Relaxed surfaces of Mg5Al2Te8 (I-4m2)

Miller indices refer to the conventional cell with roughly a = 9.0 Å, c = 12.4 Å. A slab's termination, or an adsorbate's site, needn't be the most stable one. Unless it was free, the lattice is the bulk crystal's, which may come from another functional.

A (100) slab (6 Al, 15 Mg and 24 Te atoms), relaxed in r2SCAN:
45
Lattice="8.9886 0 0 0 12.3584 0 0 0 28.0014" pbc="T T F"
Te 4.494 1.231 7.14
Te 0 1.642 7.145
Mg 2.354 2.698 7.919
Mg 6.634 2.698 7.919
Te 2.356 10.757 9.325
Te 6.633 10.757 9.325
Mg 0 12.273 9.328
Te 2.176 4.97 9.487
Te 6.812 4.97 9.487
Al 4.494 12.294 9.477
Al 4.494 5.79 10.107
Te 4.494 1.493 11.636
Mg 2.269 3.122 11.69
Mg 6.72 3.122 11.69
Te 0 7.638 11.704
Te 4.494 7.829 11.708
Te 0 1.488 11.775
Mg 2.084 9.482 11.767
Mg 6.904 9.482 11.767
Te 2.133 4.752 14.001
Te 6.855 4.752 14.001
Mg 4.494 6.257 14.001
Al 0 6.458 14.001
Te 2.312 11.115 14.001
Te 6.676 11.115 14.001
Al 0 12.302 14.001
Te 0 1.488 16.226
Mg 2.084 9.482 16.235
Mg 6.904 9.482 16.235
Mg 2.269 3.122 16.311
Mg 6.72 3.122 16.311
Te 0 7.638 16.297
Te 4.494 7.829 16.293
Te 4.494 1.493 16.366
Al 4.494 5.79 17.895
Te 2.176 4.97 18.514
Te 6.812 4.97 18.514
Al 4.494 12.294 18.524
Te 2.356 10.757 18.676
Te 6.633 10.757 18.676
Mg 0 12.273 18.674
Mg 2.354 2.698 20.082
Mg 6.634 2.698 20.082
Te 4.494 1.231 20.861
Te 0 1.642 20.857

A (112) slab (6 Al, 15 Mg and 24 Te atoms), relaxed in r2SCAN:
45
Lattice="8.8646 0 0 0 12.7118 0 0 0 27.9579" pbc="T T F"
Te 0.107 11.136 7.179
Te 4.716 11.183 7.177
Al 6.817 10.002 8.013
Mg 2.437 9.928 8.075
Te 2.498 1.768 9.396
Te 7.08 7.83 9.35
Mg 0.273 0.127 9.514
Te 6.881 1.587 9.485
Mg 4.661 0.048 9.673
Te 2.182 7.816 9.752
Mg 4.649 6.75 10.009
Te 0.37 4.702 11.548
Al 2.379 3.037 11.694
Te 4.681 4.58 11.692
Mg 6.934 9.462 11.704
Mg 7.081 2.951 11.834
Al 2.553 9.446 11.794
Te 0.403 11.028 11.766
Te 4.629 10.985 11.865
Te 2.763 1.502 13.762
Mg 0.375 0.141 13.979
Mg 0.375 5.977 13.979
Mg 4.807 6.165 13.979
Te 2.547 7.851 13.959
Te 7.068 7.851 13.999
Te 6.851 1.502 14.196
Mg 2.533 2.951 16.124
Te 4.985 10.985 16.093
Al 7.061 9.446 16.163
Te 0.347 11.028 16.192
Al 7.235 3.037 16.263
Te 4.933 4.58 16.266
Mg 2.68 9.462 16.254
Te 0.379 4.702 16.41
Mg 4.965 6.75 17.949
Te 7.432 7.816 18.206
Mg 4.954 0.048 18.285
Mg 0.476 0.127 18.444
Te 2.733 1.587 18.473
Te 7.117 1.768 18.561
Te 2.535 7.83 18.608
Mg 7.177 9.928 19.883
Al 2.797 10.002 19.945
Te 0.643 11.136 20.779
Te 4.899 11.183 20.781

A (111) slab (8 Al, 20 Mg and 32 Te atoms), relaxed in r2SCAN with the first 27 atoms held:
60
Lattice="12.7118 0 0 6.3559 13.8971 0 0 0 28.1775" pbc="T T F"
Te 11.053 12.989 11.92
Te 8.015 5.976 12.045
Te 14.261 6.181 12.027
Te 17.518 13.094 12.097
Mg 15.89 10.901 12.539
Mg 6.202 3.882 12.676
Mg 12.865 3.882 12.676
Mg 9.534 10.761 12.812
Te 1.549 1.583 13.325
Te 8.015 1.788 13.307
Te 11.163 8.568 13.254
Te 4.697 8.673 13.431
Al 3.178 6.508 14.026
Mg 12.712 13.578 14.089
Al 9.534 6.751 14.151
Te 11.053 4.587 14.746
Te 4.807 4.692 14.923
Te 14.371 11.471 14.871
Te 7.905 11.676 14.853
Mg 3.178 2.499 15.365
Mg 6.509 9.377 15.502
Mg 12.558 9.377 15.502
Mg 9.534 2.359 15.638
Te 11.163 0.166 16.08
Te 14.371 7.283 16.133
Te 7.905 7.078 16.151
Te 4.697 0.271 16.258
Te 17.807 11.42 7.611
Te 5.01 7.251 8.929
Al 16.695 9.533 8.903
Te 1.902 0.506 9.064
Te 8.231 0.814 9.087
Mg 16.246 12.6 9.507
Mg 6.961 12.028 9.706
Mg 13.067 12.746 10.14
Te 14.494 10.239 10.176
Te 4.873 3.036 10.352
Te 11.114 3.289 10.519
Mg 3.562 5.428 10.45
Te 8.331 9.928 10.457
Mg 12.787 1.215 10.912
Al 3.217 1.233 11.239
Al 9.589 1.362 11.298
Mg 6.511 8.108 11.362
Mg 12.844 5.17 16.879
Al 16.158 11.828 16.894
Al 9.369 11.974 17.031
Te 1.746 3.118 17.565
Te 4.83 9.892 17.608
Mg 9.861 7.891 17.805
Te 11.215 10.23 17.761
Te 8.098 3.006 17.966
Mg 6.711 0.467 18.061
Mg 0.477 0.826 18.186
Mg 9.888 0.589 18.651
Te 14.601 12.369 19.01
Al 10.329 3.651 19.247
Te 11.304 5.976 19.212
Te 8.243 12.653 19.171
Te 11.498 1.793 20.471
